Relaxed crystal structures

InSeBr (R3m), relaxed in r2SCAN+rVV10:
{"group": "R3m", "cell": {"a": 3.941, "c": 18.977}, "sites": [["In", "3a", 0, 0, 0], ["Se", "3a", 0, 0, 0.2635], ["Br", "3a", 0, 0, 0.7621]]}

InSeBr (Pmmn), relaxed in r2SCAN+rVV10:
{"group": "Pmmn", "origin": 2, "cell": {"a": 3.865, "b": 5.61, "c": 7.699}, "sites": [["In", "2a", 0.25, 0.25, 0.1329], ["Se", "2b", 0.25, 0.75, 0.1107], ["Br", "2b", 0.25, 0.75, 0.6187]]}

InSeBr (P3m1), relaxed in r2SCAN+rVV10:
{"group": "P3m1", "cell": {"a": 4.064, "c": 6.65}, "sites": [["In", "1a", 0, 0, 0.161], ["Br", "1a", 0, 0, 0.5317], ["Se", "1b", "1/3", "2/3", -0.0167]]}

InSeBr (Pmn21), relaxed in r2SCAN+rVV10:
{"group": "Pmn2_1", "cell": {"a": 4.036, "b": 6.906, "c": 6.736}, "sites": [["In", "2a", 0, 0.0707, 0], ["Se", "2a", 0, 0.1439, 0.3818], ["Br", "2a", 0, 0.398, 0.8449]]}

InSeBr (P21/m), relaxed in r2SCAN+rVV10:
{"group": "P2_1/m", "cell": {"a": 6.704, "b": 4.012, "c": 6.628, "beta": 107.6}, "sites": [["In", "2e", 0.2031, 0.25, 0.9574], ["Se", "2e", 1.0176, 0.25, 0.2625], ["Br", "2e", 0.4935, 0.75, 0.234]]}

In3Se3Br (P3m1), relaxed in r2SCAN+rVV10:
{"group": "P3m1", "cell": {"a": 4.036, "c": 15.07}, "sites": [["Se", "1b", "1/3", "2/3", 0], ["In", "1a", 0, 0, 0.0802], ["Br", "1a", 0, 0, 0.243], ["Se", "1c", "2/3", "1/3", 0.4455], ["In", "1a", 0, 0, 0.5282], ["In", "1a", 0, 0, 0.7132], ["Se", "1c", "2/3", "1/3", 0.7975]]}

In5Se5Br3 (P3m1), relaxed in r2SCAN+rVV10:
{"group": "P3m1", "cell": {"a": 3.992, "c": 27.662}, "sites": [["Se", "1b", "1/3", "2/3", 0], ["In", "1a", 0, 0, 0.0448], ["Br", "1a", 0, 0, 0.1333], ["Se", "1c", "2/3", "1/3", 0.2439], ["In", "1b", "1/3", "2/3", 0.2906], ["Br", "1a", 0, 0, 0.3561], ["Se", "1b", "1/3", "2/3", 0.4688], ["In", "1c", "2/3", "1/3", 0.5155], ["Br", "1a", 0, 0, 0.581], ["Se", "1c", "2/3", "1/3", 0.6937], ["In", "1b", "1/3", "2/3", 0.7398], ["In", "1b", "1/3", "2/3", 0.8404], ["Se", "1c", "2/3", "1/3", 0.887]]}
